Relaxed structures: Fm-3m PtIn2(111) on P-3m1 CaI2(0001)

1 cell of PtIn2(111) on 1 of CaI2(0001), with [01-1] along [11-20]; the film is strained by −1.0% and −1.0% in the plane and +1.3% along its normal. The learned potential PET-MAD placed the film on the substrate, for up to three pairs of terminations. DFT then relaxed up to 6 Å on each side of the interface, with the rest of the substrate held and the rest of the film rigid, and the same atoms of each slab alone.

The interface (3 Ca, 6 I, 8 In and 4 Pt atoms), relaxed in r2SCAN+rVV10:
21
Lattice="4.4726 0 0 -2.2363 3.8734 0 0 0 48" pbc="T T F"
I 2.234 1.289 7.023
Ca 2.233 3.868 8.789
I -0.001 2.583 10.566
I 2.236 1.291 14.03
Ca 0 0 15.81
I 0 2.582 17.589
I 2.213 1.279 20.975
Ca 2.211 3.861 22.737
I -0.025 2.57 24.503
In -0.218 2.654 28.084
Pt 4.229 0.087 28.988
In 1.985 1.383 29.918
In 4.286 0.054 31.727
Pt 2.037 1.353 32.687
In -0.215 2.653 33.632
In 2.021 1.362 35.459
Pt -0.215 2.653 36.414
In 4.258 0.074 37.361
In -0.213 2.658 39.178
Pt 4.26 0.075 40.143
In 2.024 1.366 41.013

The strained slab of Fm-3m PtIn2(111) alone (8 In and 4 Pt atoms), relaxed in r2SCAN+rVV10:
12
Lattice="4.4726 0 0 -2.2363 3.8734 0 0 0 26.88" pbc="T T F"
In -0.22 2.655 6.931
Pt 4.225 0.089 7.875
In 1.984 1.383 8.81
In 4.283 0.056 10.616
Pt 2.034 1.354 11.578
In -0.218 2.655 12.52
In 2.018 1.364 14.347
Pt -0.218 2.655 15.302
In 4.254 0.075 16.249
In -0.217 2.659 18.066
Pt 4.257 0.076 19.031
In 2.02 1.368 19.9
